Relaxed surfaces of Tl2Ge2O7 (C2/m)

Miller indices refer to the conventional cell with roughly a = 6.8 Å, b = 9.1 Å, c = 5.0 Å, beta = 102.0°. A slab's termination, or an adsorbate's site, needn't be the most stable one. Unless it was free, the lattice is the bulk crystal's, which may come from another functional.

A (001) slab (12 Ge, 42 O and 12 Tl atoms), relaxed in r2SCAN with the first 26 atoms held:
66
Lattice="6.9919 0 0 0 8.9415 0 0 0 29.0006" pbc="T T F"
Tl 2.411 1.772 12.067
Tl 5.907 2.699 12.067
Tl 5.907 6.242 12.067
Tl 2.411 7.17 12.067
O 0.36 1.457 13.146
O 3.856 3.014 13.146
O 3.856 5.927 13.146
O 0.36 7.485 13.146
O 2.794 0 13.412
O 6.29 4.471 13.412
Ge 0.057 0 14.082
Ge 3.553 4.471 14.082
O 5.364 0 14.5
O 1.868 4.471 14.5
Ge 3.679 0 14.919
Ge 0.183 4.471 14.919
O 0.942 0 15.589
O 4.438 4.471 15.589
O 3.376 1.457 15.855
O 6.872 3.014 15.855
O 6.872 5.927 15.855
O 3.376 7.485 15.855
Tl 1.325 1.772 16.934
Tl 4.821 2.699 16.934
Tl 4.821 6.242 16.934
Tl 1.325 7.17 16.934
O 1.551 1.474 8.079
O 1.551 7.468 8.079
O 4.846 3 8.338
O 4.846 5.941 8.338
Tl 6.718 2.235 8.385
Tl 6.718 6.707 8.385
O 0.568 4.471 8.509
O 3.751 0 8.618
Ge 2.02 0 8.921
O 6.371 0 9.325
Ge 4.616 4.471 9.275
Ge 4.782 0 10.026
Ge 1.34 4.471 10.057
O 3.079 4.471 10.078
O 1.933 0 10.696
O 5.67 4.471 10.688
O 0.947 2.951 10.892
O 0.947 5.99 10.892
O 4.499 1.436 11.017
O 4.499 7.505 11.017
O 2.733 3.034 17.983
O 2.733 5.907 17.983
O 6.285 1.519 18.109
O 6.285 7.422 18.109
O 1.562 0 18.312
O 5.3 4.471 18.304
O 4.153 0 18.922
Ge 5.892 0 18.943
Ge 2.45 4.471 18.975
Ge 2.616 0 19.725
O 0.861 4.471 19.676
Ge 5.213 4.471 20.079
O 3.481 4.471 20.383
O 6.664 0 20.491
Tl 0.514 2.236 20.615
Tl 0.514 6.706 20.615
O 2.386 1.47 20.662
O 2.386 7.471 20.662
O 5.681 2.997 20.921
O 5.681 5.944 20.921

A (110) slab (4 Ge, 14 O and 4 Tl atoms), relaxed in r2SCAN:
22
Lattice="4.9864 0 0 0.7609 5.6241 0 0 0 24.2077" pbc="T T F"
O 2.231 1.892 7.106
O 4.652 5.045 7.352
Tl 0.838 3.336 7.823
Ge 3.188 0.832 8.165
O 4.417 1.881 8.899
O 2.066 0.308 9.408
O 1.538 3.46 9.911
Ge 2.467 4.751 10.654
Tl 5.038 2.119 11.028
O 3.874 4.063 11.409
O 0.774 0.135 11.75
O 3.451 1.349 12.458
O 1.113 3.045 12.799
Tl 4.935 4.989 13.179
Ge 2.519 2.356 13.554
O 3.448 3.648 14.297
O 2.159 1.176 14.799
O 5.556 5.227 15.308
Ge 1.038 0.652 16.043
Tl 4.148 3.772 16.384
O 0.334 2.063 16.856
O 2.755 5.216 17.102

A (20-1) slab (16 Ge, 56 O and 16 Tl atoms), relaxed in r2SCAN with the first 34 atoms held:
88
Lattice="7.0346 0 0 -2.7039 13.8069 0 0 0 26.9309" pbc="T T F"
O 4.775 1.86 11.646
O 3.423 8.764 11.646
Ge 3.429 2.968 11.77
Ge 2.077 9.872 11.77
Tl -0.072 2.354 11.899
Tl 3.359 6.522 11.899
Tl -1.424 9.257 11.899
Tl 2.007 13.425 11.899
Ge -0.142 5.907 12.028
Ge -1.494 12.811 12.028
O 6.898 0.112 12.152
O 5.547 7.015 12.152
O -0.524 4.335 12.715
O 1.327 6.585 12.715
O -1.876 11.239 12.715
O -0.025 13.488 12.715
O 3.141 3.205 13.465
O 1.789 10.109 13.465
O -0.229 2.075 14.216
O 3.603 6.729 14.216
O -1.581 8.978 14.216
O 2.251 13.633 14.216
O -0.617 6.298 14.779
O -1.969 13.202 14.779
Ge 6.424 0.503 14.903
Ge 5.072 7.406 14.903
Tl -0.681 4.056 15.032
Tl 1.571 6.792 15.032
Tl -2.033 10.96 15.032
Tl 0.219 13.695 15.032
Ge 2.853 3.442 15.161
Ge 1.501 10.345 15.161
O 1.507 4.55 15.285
O 0.155 11.453 15.285
O 5.631 0.242 7.472
O 2.022 0.079 7.937
O 5.84 4.964 8.017
O 0.669 7.141 8.027
O 4.617 11.455 8.107
O 1.699 4.394 8.306
O 0.407 11.238 8.291
Tl 2.611 12.051 8.538
Ge -1.013 12.328 8.642
O 3.864 2.48 8.658
Ge 0.333 5.541 8.661
Tl 0.384 9.098 8.733
O 2.593 9.547 8.725
Ge 5.176 1.263 8.795
Tl 1.646 1.981 8.787
Tl 3.883 4.726 8.767
O 6.605 2.097 9.515
Ge 3.705 8.536 9.515
O 3.378 6.844 9.632
O -1.682 8.996 9.675
O 1.799 13.734 9.781
O 0.348 5.508 10.415
O -1.031 12.404 10.402
O 2.501 11.384 11.04
O 1.952 2.337 11.052
O 3.809 4.532 11.054
O 0.656 9.118 11.064
O 2.429 1.93 15.891
O 4.274 4.195 15.867
O 1.121 8.782 15.877
O 2.978 10.977 15.879
O 5.961 0.91 16.529
O 4.582 7.806 16.516
O 0.427 13.387 17.15
O -0.422 4.318 17.256
O 1.552 6.469 17.299
Ge 1.225 4.778 17.416
O -1.675 11.217 17.416
Tl 3.284 11.333 18.144
Ge -0.246 12.051 18.136
O 2.337 3.767 18.206
Tl 4.546 4.215 18.198
Tl 1.047 8.587 18.164
Ge 5.943 0.985 18.288
Ge 4.597 7.773 18.27
O 1.065 10.833 18.273
Tl 2.318 1.263 18.392
O 4.523 2.076 18.639
O 3.231 8.92 18.625
O 0.313 1.859 18.824
O 4.26 6.172 18.904
O -0.91 8.35 18.914
O 2.907 13.235 18.994
O -0.701 13.072 19.459
